Relaxed surfaces of Sc7V9O24 (P1)

Miller indices refer to the conventional cell with roughly a = 8.3 Å, b = 8.3 Å, c = 8.3 Å, alpha = 109.8°, beta = 109.6°, gamma = 108.6°. A slab's termination, or an adsorbate's site, needn't be the most stable one. Unless it was free, the lattice is the bulk crystal's, which may come from another functional.

A (11-3) slab (72 O, 21 Sc and 27 V atoms, net moment 54 μB), relaxed in r2SCAN+U with the first 40 atoms held:
120
Lattice="13.4706 0 0 -6.6841 11.8056 0 0 0 22.4366" pbc="T T F"
O 11.368 3.057 8.992
O 8.332 3.223 8.988
O 10.022 5.947 8.968
O -0.508 6.217 9.215
O 10.207 0.162 9.285
O 4.957 3.374 9.307
O 6.402 5.762 9.285
O 12.898 0.17 9.38
O -1.626 8.71 9.354
O 3.435 6.042 9.514
O 1.42 8.802 9.519
O 4.702 9.139 9.548
Sc 8.472 1.239 9.779
V -0.466 4.182 9.779
Sc 1.47 6.72 9.762
Sc 8.22 6.754 9.783
V 5.077 7.133 9.826
V 2.957 10.102 9.804
V 9.937 4.068 9.932
V 3.169 4.064 9.976
V -0.19 9.988 9.983
V 6.486 9.97 10.001
V -2.115 6.89 10.127
Sc 1.19 1.015 10.179
Sc 4.825 1.4 10.168
V 11.567 1.368 10.17
Sc 6.766 3.947 10.18
Sc -3.286 9.816 10.161
O -5.15 10.735 10.426
O 2.898 2.151 10.474
O 1.334 4.735 10.522
O -1.708 11.176 10.471
O 1.292 11.194 10.533
O 6.789 8.019 10.633
O -0.221 2.467 10.695
O -3.85 7.905 10.714
O 6.755 1.898 10.789
O 9.863 2.259 10.946
O -1.998 4.921 10.901
O 8.457 5.013 10.944
O 3.195 1.999 6.228
O -5.127 11.012 6.21
O -1.916 11.007 6.286
O -0.342 1.937 6.522
O 6.332 2.187 6.55
O 10.107 2.115 6.646
O -2.049 5.165 6.63
O -3.296 8.016 6.572
O 4.932 11.198 6.648
O 5.105 4.797 6.695
O 8.194 4.893 6.663
O -0.491 7.927 6.694
V 3.167 0.14 7.03
Sc 8.198 2.838 6.979
V -1.7 3.202 7.048
V 9.712 6.187 7.04
V 6.199 0.293 7.084
Sc 1.495 2.707 7.067
Sc -4.883 9.204 7.07
Sc -0.004 0.015 7.244
V 9.979 0.21 7.234
V 6.576 5.912 7.238
V -0.379 6.057 7.218
V 4.6 2.919 7.277
V -1.838 9.271 7.289
Sc 3.506 5.822 7.477
O 1.667 6.754 7.549
O 5.009 7.298 7.522
Sc 1.174 8.825 7.486
Sc 4.867 9.333 7.513
O 2.868 9.959 7.558
O 7.988 7.261 7.748
O 8.103 0.763 7.753
O 0.058 4.154 7.805
O 2.846 3.969 7.932
O -0.118 10.32 7.944
O 6.801 9.758 8.026
O 4.66 0.989 8.191
O 1.654 1.069 8.203
O -3.54 10.173 8.195
O 1.62 7.143 11.746
O 4.649 7.11 11.729
O 3.206 9.844 11.722
O 3.499 4.143 12.048
O 6.267 10.226 11.968
O 11.822 0.853 12.142
O -1.789 7.341 12.11
O -0.315 9.705 12.08
O 6.167 4.026 12.196
O 1.362 0.855 12.424
O 4.562 1.353 12.418
O -3.217 10.056 12.381
V 2.822 2.335 12.485
Sc -5.24 10.605 12.459
V -1.54 11.171 12.482
V 6.278 8.161 12.623
V -0.256 2.215 12.713
Sc 1.743 5.217 12.714
V -3.638 7.939 12.715
Sc 1.51 10.687 12.699
V 6.575 2.109 12.767
Sc 10.089 1.974 12.939
Sc -1.875 5.314 12.918
V 4.829 5.44 12.87
Sc 0.14 7.85 12.895
V 3.194 8.045 12.862
V 4.576 10.789 12.855
Sc 7.987 4.968 12.951
O 6.732 0.258 13.247
O 1.271 3.274 13.225
O 8.141 8.71 13.22
O 8.287 2.94 13.345
O -1.811 3.263 13.316
O 9.708 6.059 13.344
O 6.531 6.302 13.364
O 9.729 0.061 13.465
O -0.055 5.898 13.501
O 4.765 8.995 13.625
O 3.256 6.171 13.705
O 1.625 8.922 13.727

A (11-3) slab with H added as an adsorbate (1 H, 72 O, 21 Sc and 27 V atoms, net moment 55 μB), relaxed in r2SCAN+U with the first 40 atoms held:
121
Lattice="13.4706 0 0 -6.6841 11.8056 0 0 0 22.4366" pbc="T T F"
O 3.195 1.999 6.228
O -5.127 11.012 6.21
O -1.916 11.007 6.286
O -0.342 1.937 6.522
O 6.332 2.187 6.55
O 10.107 2.115 6.646
O -2.049 5.165 6.63
O -3.296 8.016 6.572
O 4.932 11.198 6.648
O 5.105 4.797 6.695
O 8.194 4.893 6.663
O -0.491 7.927 6.694
V 3.167 0.14 7.03
Sc 8.198 2.838 6.979
V -1.7 3.202 7.048
V 9.712 6.187 7.04
V 6.199 0.293 7.084
Sc 1.495 2.707 7.067
Sc -4.883 9.204 7.07
Sc -0.004 0.015 7.244
V 9.979 0.21 7.234
V 6.576 5.912 7.238
V -0.379 6.057 7.218
V 4.6 2.919 7.277
V -1.838 9.271 7.289
Sc 3.506 5.822 7.477
O 1.667 6.754 7.549
O 5.009 7.298 7.522
Sc 1.174 8.825 7.486
Sc 4.867 9.333 7.513
O 2.868 9.959 7.558
O 7.988 7.261 7.748
O 8.103 0.763 7.753
O 0.058 4.154 7.805
O 2.846 3.969 7.932
O -0.118 10.32 7.944
O 6.801 9.758 8.026
O 4.66 0.989 8.191
O 1.654 1.069 8.203
O -3.54 10.173 8.195
O 11.387 3.07 8.995
O 8.341 3.24 8.97
O 10.03 5.933 8.967
O -0.46 6.229 9.246
O 10.194 0.148 9.283
O 6.412 5.77 9.27
O 12.91 0.115 9.417
O 4.926 3.395 9.358
O -1.625 8.708 9.363
O 3.472 6.04 9.496
O 1.392 8.746 9.509
O 4.641 9.154 9.51
Sc 8.22 6.768 9.749
Sc 8.419 1.235 9.768
V -0.426 4.198 9.772
Sc 1.498 6.679 9.77
V 5.114 7.192 9.808
V 2.902 10.103 9.809
V 9.921 4.064 9.949
V 3.165 4.066 9.991
V -0.174 9.974 9.994
V 6.531 9.987 9.994
V -2.097 6.902 10.133
Sc 1.182 0.955 10.172
Sc 4.791 1.435 10.166
V 11.568 1.354 10.185
Sc 6.735 3.929 10.202
Sc -3.214 9.818 10.164
O 2.83 2.159 10.491
O 6.836 8.091 10.548
O -5.033 10.747 10.489
O -1.686 11.181 10.488
O 1.343 4.764 10.583
O 1.291 11.192 10.558
O 6.712 1.888 10.696
O -0.196 2.44 10.702
O -3.84 7.913 10.71
O -1.98 4.908 10.921
O 9.837 2.235 10.974
O 8.462 5.04 10.957
O 4.738 7.113 11.704
O 3.145 9.778 11.743
O 1.622 7.19 11.776
O 6.298 10.237 11.964
O 11.818 0.834 12.136
O 3.503 4.141 12.078
O -1.762 7.325 12.098
O -0.255 9.654 12.094
O 6.199 4.142 12.157
O 4.468 1.267 12.401
O -3.17 10.001 12.418
O 1.344 0.849 12.463
V 2.81 2.313 12.498
Sc -5.177 10.611 12.486
V -1.534 11.177 12.504
V 6.316 8.172 12.602
V -0.247 2.198 12.717
Sc 1.753 5.2 12.725
V -3.631 7.941 12.71
Sc 1.468 10.771 12.673
V 6.55 2.135 12.817
V 3.256 7.999 12.809
V 4.575 10.783 12.806
Sc -1.886 5.273 12.929
V 4.892 5.447 12.852
Sc 0.072 7.794 12.859
Sc 10.06 2 12.971
Sc 8.012 4.99 12.958
O 1.26 3.284 13.246
O 8.155 8.709 13.222
O 6.707 0.14 13.33
O -1.796 3.248 13.327
O 8.415 3.066 13.423
O 9.75 6.084 13.362
O 6.541 6.357 13.409
O 9.729 0.031 13.464
O -0.054 5.891 13.522
O 4.756 8.982 13.598
O 3.273 6.238 13.669
O 1.613 8.916 13.938
H 1.848 8.972 14.866

A (11-3) slab with H added as an adsorbate (1 H, 72 O, 21 Sc and 27 V atoms, net moment 55 μB), relaxed in r2SCAN+U with the first 40 atoms held:
121
Lattice="13.4706 0 0 -6.6841 11.8056 0 0 0 22.4366" pbc="T T F"
O 3.256 6.171 6.232
O 1.625 8.922 6.21
O 4.765 8.995 6.312
O -0.055 5.898 6.436
O 9.729 0.061 6.472
O 8.287 2.94 6.592
O -1.811 3.263 6.621
O 9.708 6.059 6.593
O 6.531 6.302 6.573
O 6.732 0.258 6.689
O 1.271 3.274 6.712
O 8.141 8.71 6.717
Sc 10.089 1.974 6.998
Sc 7.987 4.968 6.985
Sc -1.875 5.314 7.019
Sc 0.14 7.85 7.042
V 4.829 5.44 7.067
V 3.194 8.045 7.075
V 4.576 10.789 7.082
V 6.575 2.109 7.17
V -0.256 2.215 7.223
Sc 1.743 5.217 7.223
V -3.638 7.939 7.221
Sc 1.51 10.687 7.237
V 6.278 8.161 7.313
O 1.362 0.855 7.513
O 4.562 1.353 7.519
V 2.822 2.335 7.452
Sc -5.24 10.605 7.478
V -1.54 11.171 7.454
O -3.217 10.056 7.556
O 6.167 4.026 7.741
O 11.822 0.853 7.795
O -1.789 7.341 7.826
O 3.499 4.143 7.889
O -0.315 9.705 7.856
O 6.267 10.226 7.969
O 1.62 7.143 8.191
O 4.649 7.11 8.208
O 3.206 9.844 8.215
O 9.818 2.226 8.963
O -2.004 4.907 9.01
O 8.418 5.033 8.97
O 6.728 1.896 9.181
O -0.207 2.424 9.244
O -3.865 7.923 9.229
O 1.35 4.733 9.385
O 6.802 8.08 9.384
O 1.275 11.189 9.386
O 2.839 2.138 9.465
O -5.08 10.731 9.474
O -1.728 11.212 9.461
V 11.548 1.35 9.748
Sc 6.726 3.938 9.745
Sc 1.171 0.949 9.756
Sc 4.791 1.447 9.775
V -2.093 6.904 9.799
Sc -3.241 9.824 9.781
V 3.15 4.072 9.962
V 9.911 4.065 9.978
V -0.198 9.987 9.953
V 6.505 9.966 9.955
V 5.086 7.185 10.109
V 2.878 10.1 10.125
Sc 8.419 1.213 10.169
V -0.434 4.201 10.164
Sc 1.482 6.685 10.182
Sc 8.215 6.764 10.184
O 1.367 8.761 10.42
O 12.882 0.109 10.538
O 3.483 6.023 10.456
O 4.626 9.138 10.453
O 4.936 3.394 10.587
O -0.456 6.243 10.64
O -1.668 8.73 10.605
O 10.182 0.15 10.663
O 6.4 5.776 10.67
O 11.34 3.043 10.923
O 8.308 3.239 10.957
O 10.01 5.921 10.956
O 4.684 1.025 11.74
O 1.627 0.979 11.76
O -3.612 10.185 11.78
O 2.841 3.963 12.019
O 6.806 9.774 11.959
O -0.144 10.362 11.965
O 0.032 4.059 12.074
O 8.073 0.769 12.178
O 7.992 7.261 12.2
O 1.745 6.829 12.403
Sc 4.814 9.324 12.442
O 2.834 9.987 12.396
Sc 3.504 5.84 12.473
O 5.029 7.307 12.462
Sc 1.151 8.825 12.47
Sc 13.369 0.027 12.634
V 9.929 0.202 12.709
V 4.598 2.932 12.652
V 6.561 5.904 12.711
V -1.824 9.279 12.677
Sc 1.451 2.697 12.82
V -0.358 6.076 12.763
V 3.212 0.166 12.858
V 6.201 0.306 12.854
V -1.734 3.179 12.856
V 9.748 6.113 12.916
Sc -4.869 9.087 12.856
Sc 8.191 2.852 12.957
O 10.072 2.082 13.299
O 5.107 4.785 13.252
O 8.17 4.895 13.292
O -2.162 5.029 13.338
O 4.91 11.204 13.296
O -0.35 1.883 13.421
O 6.32 2.2 13.4
O -3.3 7.991 13.392
O -0.472 8.105 13.356
O 3.169 1.948 13.679
O -1.95 11.059 13.664
O -5.162 10.981 13.93
H -5.125 11.191 14.867

A (11-3) slab with H added as an adsorbate (1 H, 72 O, 21 Sc and 27 V atoms, net moment 55 μB), relaxed in r2SCAN+U with the first 40 atoms held:
121
Lattice="13.4706 0 0 -6.6841 11.8056 0 0 0 22.4366" pbc="T T F"
O 3.256 6.171 6.232
O 1.625 8.922 6.21
O 4.765 8.995 6.312
O -0.055 5.898 6.436
O 9.729 0.061 6.472
O 8.287 2.94 6.592
O -1.811 3.263 6.621
O 9.708 6.059 6.593
O 6.531 6.302 6.573
O 6.732 0.258 6.689
O 1.271 3.274 6.712
O 8.141 8.71 6.717
Sc 10.089 1.974 6.998
Sc 7.987 4.968 6.985
Sc -1.875 5.314 7.019
Sc 0.14 7.85 7.042
V 4.829 5.44 7.067
V 3.194 8.045 7.075
V 4.576 10.789 7.082
V 6.575 2.109 7.17
V -0.256 2.215 7.223
Sc 1.743 5.217 7.223
V -3.638 7.939 7.221
Sc 1.51 10.687 7.237
V 6.278 8.161 7.313
O 1.362 0.855 7.513
O 4.562 1.353 7.519
V 2.822 2.335 7.452
Sc -5.24 10.605 7.478
V -1.54 11.171 7.454
O -3.217 10.056 7.556
O 6.167 4.026 7.741
O 11.822 0.853 7.795
O -1.789 7.341 7.826
O 3.499 4.143 7.889
O -0.315 9.705 7.856
O 6.267 10.226 7.969
O 1.62 7.143 8.191
O 4.649 7.11 8.208
O 3.206 9.844 8.215
O 9.823 2.228 8.976
O -2 4.911 9.015
O 8.432 5.042 8.972
O 6.751 1.889 9.176
O -0.208 2.433 9.246
O -3.867 7.922 9.225
O 2.855 2.083 9.442
O 1.33 4.748 9.37
O 6.796 8.086 9.38
O 1.268 11.18 9.409
O -5.079 10.725 9.477
O -1.706 11.199 9.465
Sc 6.739 3.948 9.734
Sc 1.178 0.945 9.773
V 11.562 1.347 9.76
Sc 4.791 1.447 9.778
V -2.114 6.91 9.786
Sc -3.245 9.83 9.786
V 3.164 4.068 9.937
V -0.199 9.955 9.943
V 9.912 4.074 9.982
V 6.493 9.984 9.954
V 5.081 7.199 10.121
V 2.876 10.102 10.129
Sc 8.414 1.22 10.179
V -0.436 4.199 10.155
Sc 1.494 6.66 10.156
Sc 8.194 6.79 10.203
O 1.379 8.734 10.434
O 4.609 9.16 10.448
O 12.882 0.112 10.526
O 4.958 3.418 10.452
O 3.465 6.095 10.461
O -1.663 8.702 10.576
O 10.156 0.157 10.69
O 6.402 5.783 10.68
O -0.479 6.233 10.681
O 11.366 3.071 10.936
O 8.327 3.242 10.978
O 10.005 5.933 10.967
O 1.646 1.014 11.754
O 4.747 0.988 11.774
O -3.54 10.182 11.773
O 2.804 3.965 11.89
O 6.774 9.755 11.927
O -0.16 10.252 11.982
O 0.054 4.158 12.116
O 8 0.829 12.237
O 7.985 7.271 12.217
O 1.65 6.718 12.421
O 5.001 7.331 12.43
Sc 4.82 9.346 12.436
O 2.796 9.978 12.423
Sc 3.509 5.824 12.464
Sc 1.156 8.764 12.461
V 4.587 2.953 12.621
Sc 13.458 0.002 12.723
V 9.929 0.195 12.722
V 6.541 5.94 12.73
V -0.382 6.042 12.701
V -1.865 9.229 12.667
V 6.152 0.181 12.793
Sc 1.506 2.682 12.861
V -1.692 3.21 12.86
V 9.704 6.181 12.897
Sc -4.896 9.206 12.878
V 3.147 0.149 12.977
Sc 8.265 2.881 12.971
O 10.088 2.126 13.286
O 5.081 4.887 13.327
O 8.186 4.898 13.312
O -2.057 5.151 13.294
O -0.515 7.897 13.256
O 4.891 11.23 13.284
O -0.35 1.936 13.395
O -3.312 8.004 13.388
O -1.913 10.966 13.696
O 3.084 1.926 13.802
O 6.371 2.158 13.75
O -5.164 10.986 13.768
H 6.033 2.349 14.631

A (11-3) slab with H added as an adsorbate (1 H, 72 O, 21 Sc and 27 V atoms, net moment 55 μB), relaxed in r2SCAN+U with the first 40 atoms held:
121
Lattice="13.4706 0 0 -6.6841 11.8056 0 0 0 22.4366" pbc="T T F"
O 3.195 1.999 6.228
O -5.127 11.012 6.21
O -1.916 11.007 6.286
O -0.342 1.937 6.522
O 6.332 2.187 6.55
O 10.107 2.115 6.646
O -2.049 5.165 6.63
O -3.296 8.016 6.572
O 4.932 11.198 6.648
O 5.105 4.797 6.695
O 8.194 4.893 6.663
O -0.491 7.927 6.694
V 3.167 0.14 7.03
Sc 8.198 2.838 6.979
V -1.7 3.202 7.048
V 9.712 6.187 7.04
V 6.199 0.293 7.084
Sc 1.495 2.707 7.067
Sc -4.883 9.204 7.07
Sc -0.004 0.015 7.244
V 9.979 0.21 7.234
V 6.576 5.912 7.238
V -0.379 6.057 7.218
V 4.6 2.919 7.277
V -1.838 9.271 7.289
Sc 3.506 5.822 7.477
O 1.667 6.754 7.549
O 5.009 7.298 7.522
Sc 1.174 8.825 7.486
Sc 4.867 9.333 7.513
O 2.868 9.959 7.558
O 7.988 7.261 7.748
O 8.103 0.763 7.753
O 0.058 4.154 7.805
O 2.846 3.969 7.932
O -0.118 10.32 7.944
O 6.801 9.758 8.026
O 4.66 0.989 8.191
O 1.654 1.069 8.203
O -3.54 10.173 8.195
O 11.384 3.067 8.996
O 8.332 3.238 8.973
O 10.025 5.923 8.968
O -0.463 6.228 9.248
O 10.203 0.148 9.278
O 6.406 5.767 9.269
O 12.913 0.115 9.417
O 4.934 3.388 9.362
O -1.627 8.71 9.372
O 3.469 6.035 9.494
O 1.396 8.748 9.509
O 4.639 9.151 9.51
Sc 8.219 6.771 9.745
Sc 8.441 1.226 9.756
V -0.428 4.198 9.771
Sc 1.494 6.681 9.773
V 5.106 7.19 9.804
V 2.901 10.098 9.804
V 3.162 4.062 9.991
V 9.922 4.063 9.95
V -0.183 9.985 10.007
V 6.532 9.984 9.994
V -2.102 6.905 10.137
Sc 1.19 0.947 10.174
Sc 4.799 1.424 10.174
V 11.579 1.352 10.181
Sc 6.734 3.935 10.188
Sc -3.208 9.828 10.187
O 2.848 2.143 10.498
O 6.828 8.083 10.544
O -5.042 10.746 10.489
O -1.695 11.202 10.484
O 1.302 11.201 10.547
O 1.338 4.758 10.578
O 6.746 1.9 10.734
O -0.191 2.438 10.704
O -3.847 7.899 10.702
O -1.985 4.902 10.922
O 9.843 2.23 10.974
O 8.441 5.029 10.964
O 4.727 7.1 11.7
O 3.147 9.779 11.741
O 1.62 7.179 11.782
O 6.294 10.223 11.959
O 11.821 0.829 12.133
O 3.482 4.168 12.065
O -1.774 7.315 12.106
O -0.181 9.627 12.078
O 6.173 4.056 12.179
O 4.589 1.517 12.436
O -3.243 9.931 12.395
O 1.365 0.853 12.468
V 2.816 2.321 12.508
Sc -5.172 10.593 12.494
V 6.308 8.158 12.594
Sc 1.484 10.768 12.649
V -1.524 11.215 12.574
V 6.571 2.131 12.749
V -0.24 2.198 12.72
Sc 1.736 5.204 12.724
V -3.648 7.951 12.706
V 3.246 7.994 12.809
V 4.588 10.763 12.808
Sc -1.889 5.275 12.929
V 4.86 5.434 12.851
Sc 0.063 7.808 12.864
Sc 10.078 1.959 12.954
Sc 8.007 4.98 12.955
O 8.118 8.682 13.235
O 6.868 0.348 13.278
O 8.305 2.975 13.35
O -1.816 3.231 13.329
O 1.254 3.29 13.253
O 9.729 6.046 13.363
O 6.532 6.313 13.378
O 9.76 0.015 13.475
O -0.063 5.881 13.524
O 4.753 8.964 13.598
O 3.273 6.236 13.679
O 1.618 8.922 13.951
H 1.86 8.966 14.88

A (11-3) slab with H added as an adsorbate (1 H, 72 O, 21 Sc and 27 V atoms, net moment 55 μB), relaxed in r2SCAN+U with the first 40 atoms held:
121
Lattice="13.4706 0 0 -6.6841 11.8056 0 0 0 22.4366" pbc="T T F"
O 3.256 6.171 6.232
O 1.625 8.922 6.21
O 4.765 8.995 6.312
O -0.055 5.898 6.436
O 9.729 0.061 6.472
O 8.287 2.94 6.592
O -1.811 3.263 6.621
O 9.708 6.059 6.593
O 6.531 6.302 6.573
O 6.732 0.258 6.689
O 1.271 3.274 6.712
O 8.141 8.71 6.717
Sc 10.089 1.974 6.998
Sc 7.987 4.968 6.985
Sc -1.875 5.314 7.019
Sc 0.14 7.85 7.042
V 4.829 5.44 7.067
V 3.194 8.045 7.075
V 4.576 10.789 7.082
V 6.575 2.109 7.17
V -0.256 2.215 7.223
Sc 1.743 5.217 7.223
V -3.638 7.939 7.221
Sc 1.51 10.687 7.237
V 6.278 8.161 7.313
O 1.362 0.855 7.513
O 4.562 1.353 7.519
V 2.822 2.335 7.452
Sc -5.24 10.605 7.478
V -1.54 11.171 7.454
O -3.217 10.056 7.556
O 6.167 4.026 7.741
O 11.822 0.853 7.795
O -1.789 7.341 7.826
O 3.499 4.143 7.889
O -0.315 9.705 7.856
O 6.267 10.226 7.969
O 1.62 7.143 8.191
O 4.649 7.11 8.208
O 3.206 9.844 8.215
O 9.829 2.236 8.977
O -1.994 4.921 9.02
O 8.423 5.032 8.977
O 6.734 1.895 9.184
O -0.203 2.448 9.238
O -3.851 7.929 9.232
O 6.808 7.989 9.318
O 1.352 4.739 9.39
O 1.278 11.178 9.4
O 2.843 2.143 9.474
O -5.02 10.792 9.484
O -1.707 11.207 9.469
Sc 6.732 3.942 9.744
Sc 1.167 0.945 9.79
Sc 4.794 1.442 9.774
V 11.571 1.352 9.757
V -2.103 6.923 9.788
Sc -3.252 9.839 9.772
V 3.161 4.063 9.966
V 9.913 4.073 9.986
V -0.191 9.981 9.956
V 6.515 9.986 10.022
V 5.1 7.182 10.089
V 2.906 10.092 10.13
Sc 8.43 1.209 10.164
V -0.435 4.205 10.151
Sc 1.504 6.671 10.158
Sc 8.184 6.788 10.169
O 1.381 8.742 10.441
O 3.478 6.026 10.476
O 4.592 9.087 10.513
O 4.943 3.388 10.588
O -1.663 8.728 10.604
O 10.181 0.142 10.676
O 12.889 0.248 10.677
O 6.399 5.762 10.705
O -0.462 6.242 10.679
O 11.372 3.084 10.941
O 8.316 3.242 10.963
O 10.021 5.938 10.965
O 4.715 1.017 11.748
O 1.667 0.988 11.808
O -3.591 10.181 11.805
O 2.866 3.951 12.029
O -0.134 10.314 12.006
O 0.081 4.148 12.111
O 8.074 0.772 12.181
O 8.001 7.278 12.209
O 6.79 9.799 12.185
O 1.666 6.726 12.419
Sc 3.522 5.83 12.486
O 5.018 7.3 12.546
Sc 1.165 8.804 12.457
Sc 4.829 9.328 12.49
O 2.813 9.974 12.456
Sc 13.362 0.049 12.693
V 9.934 0.213 12.717
V 4.627 2.926 12.654
V 6.567 5.923 12.733
V -0.355 6.057 12.694
V -1.847 9.27 12.661
V 3.237 0.167 12.878
V 6.225 0.302 12.868
Sc 1.505 2.693 12.855
V -1.702 3.214 12.868
V 9.727 6.164 12.883
Sc -4.887 9.125 12.889
Sc 8.2 2.864 12.955
O -0.515 7.916 13.235
O 10.093 2.131 13.282
O 5.122 4.775 13.256
O 8.208 4.915 13.303
O -2.026 5.156 13.292
O 4.879 11.253 13.342
O 6.338 2.192 13.421
O -3.293 8 13.408
O -0.327 1.96 13.459
O 3.212 1.953 13.708
O -1.92 11.028 13.67
O -5.086 11.031 13.986
H -5.015 11.238 14.921

A (11-3) slab with H added as an adsorbate (1 H, 72 O, 21 Sc and 27 V atoms, net moment 55 μB), relaxed in r2SCAN+U with the first 40 atoms held:
121
Lattice="13.4706 0 0 -6.6841 11.8056 0 0 0 22.4366" pbc="T T F"
O 3.256 6.171 6.232
O 1.625 8.922 6.21
O 4.765 8.995 6.312
O -0.055 5.898 6.436
O 9.729 0.061 6.472
O 8.287 2.94 6.592
O -1.811 3.263 6.621
O 9.708 6.059 6.593
O 6.531 6.302 6.573
O 6.732 0.258 6.689
O 1.271 3.274 6.712
O 8.141 8.71 6.717
Sc 10.089 1.974 6.998
Sc 7.987 4.968 6.985
Sc -1.875 5.314 7.019
Sc 0.14 7.85 7.042
V 4.829 5.44 7.067
V 3.194 8.045 7.075
V 4.576 10.789 7.082
V 6.575 2.109 7.17
V -0.256 2.215 7.223
Sc 1.743 5.217 7.223
V -3.638 7.939 7.221
Sc 1.51 10.687 7.237
V 6.278 8.161 7.313
O 1.362 0.855 7.513
O 4.562 1.353 7.519
V 2.822 2.335 7.452
Sc -5.24 10.605 7.478
V -1.54 11.171 7.454
O -3.217 10.056 7.556
O 6.167 4.026 7.741
O 11.822 0.853 7.795
O -1.789 7.341 7.826
O 3.499 4.143 7.889
O -0.315 9.705 7.856
O 6.267 10.226 7.969
O 1.62 7.143 8.191
O 4.649 7.11 8.208
O 3.206 9.844 8.215
O 9.826 2.227 8.966
O -1.99 4.907 9.009
O 8.413 5.037 8.972
O 6.733 1.894 9.178
O -0.203 2.428 9.243
O -3.878 7.927 9.231
O 1.344 4.736 9.376
O 6.802 8.076 9.394
O 1.276 11.177 9.394
O 2.841 2.139 9.462
O -5.083 10.733 9.471
O -1.718 11.21 9.461
Sc 6.736 3.943 9.749
Sc 1.175 0.946 9.754
Sc 4.797 1.447 9.771
V 11.553 1.358 9.751
V -2.125 6.905 9.808
Sc -3.245 9.827 9.774
V 3.158 4.068 9.959
V 9.91 4.078 9.983
V -0.198 9.978 9.953
V 6.502 9.963 9.953
V -0.435 4.201 10.149
V 5.088 7.181 10.113
V 2.885 10.098 10.128
Sc 8.424 1.213 10.167
Sc 1.485 6.665 10.163
Sc 8.223 6.759 10.232
O 1.377 8.738 10.429
O 12.884 0.118 10.533
O 3.469 6.029 10.46
O 4.625 9.136 10.453
O 4.939 3.394 10.582
O -1.673 8.729 10.592
O 10.186 0.147 10.665
O 6.398 5.775 10.686
O -0.471 6.237 10.684
O 11.364 3.069 10.93
O 10.022 5.92 10.935
O 8.314 3.228 10.95
O 4.689 1.019 11.729
O 1.632 0.981 11.755
O -3.611 10.215 11.763
O 2.849 3.947 11.998
O 6.795 9.792 11.951
O -0.132 10.322 11.984
O 0.083 4.117 12.072
O 8.077 0.748 12.174
O 7.959 7.273 12.257
O 1.655 6.728 12.41
Sc 4.818 9.321 12.444
O 2.827 9.959 12.407
Sc 3.494 5.826 12.479
O 4.985 7.305 12.469
Sc 1.151 8.798 12.453
Sc 13.362 0.036 12.623
V 4.605 2.927 12.647
V 9.934 0.211 12.71
V 6.552 5.88 12.743
V -0.395 6.067 12.704
V -1.863 9.289 12.662
V 6.207 0.3 12.844
Sc 1.474 2.693 12.816
V 3.216 0.167 12.855
V -1.702 3.213 12.864
Sc -4.875 9.111 12.861
Sc 8.184 2.843 12.961
V 9.719 6.151 13.008
O -0.508 7.936 13.236
O 10.095 2.091 13.286
O 5.055 4.783 13.272
O 8.039 4.798 13.324
O 4.907 11.208 13.298
O -0.338 1.903 13.4
O 6.307 2.176 13.398
O -1.893 5.071 13.407
O -3.265 8.162 13.437
O 3.173 1.95 13.678
O -1.937 11.064 13.658
O -5.172 11.006 13.923
H -5.133 11.207 14.863
